Relaxed crystal structures

La2LuScO6 (P21/c), relaxed in HSE06:
{"group": "P2_1/n", "cell": {"a": 5.735, "b": 5.907, "c": 8.24, "beta": 89.74}, "sites": [["La", "4e", 0.4853, 0.0484, 0.2501], ["Lu", "2a", 0, 0, 0], ["Sc", "2d", 0, 0, 0.5], ["O", "4e", 0.6128, 0.4558, 0.244], ["O", "4e", 0.7062, 0.1955, 0.5593], ["O", "4e", 0.6937, 0.2059, 0.9387]]}

LuAc2ScO6 (P21/c), relaxed in HSE06:
{"group": "P2_1/n", "cell": {"a": 5.864, "b": 5.967, "c": 8.345, "beta": 89.82}, "sites": [["Ac", "4e", 0.4893, 0.0413, 0.2499], ["Lu", "2a", 0, 0, 0], ["Sc", "2d", 0, 0, 0.5], ["O", "4e", 0.5943, 0.4677, 0.2442], ["O", "4e", 0.7133, 0.2022, 0.5502], ["O", "4e", 0.7014, 0.2123, 0.9485]]}

LuAc2ScO6 (C2/m), relaxed in HSE06:
{"group": "C2/m", "cell": {"a": 10.902, "b": 3.385, "c": 7.874, "beta": 90.63}, "sites": [["Ac", "4i", 0.2599, 0, 0.2544], ["Lu", "2a", 0, 0, 0], ["Sc", "2c", 0, 0, 0.5], ["O", "4i", 0.9248, 0, 0.2577], ["O", "4i", 0.6344, 0, 0.0521], ["O", "4i", 0.6281, 0, 0.4491]]}

LuAc2ScO6 (P21/m), relaxed in HSE06:
{"group": "P2_1/m", "cell": {"a": 5.964, "b": 8.365, "c": 5.861, "beta": 90.11}, "sites": [["Ac", "2e", 0.0447, 0.25, 0.4903], ["Ac", "2e", 0.5389, 0.25, 0.0121], ["Lu", "2a", 0, 0, 0], ["Sc", "2d", 0.5, 0, 0.5], ["O", "2e", 0.4688, 0.25, 0.5931], ["O", "2e", 0.9659, 0.25, 0.9028], ["O", "4f", 0.213, 0.5499, 0.7009], ["O", "4f", 0.7017, 0.552, 0.7861]]}
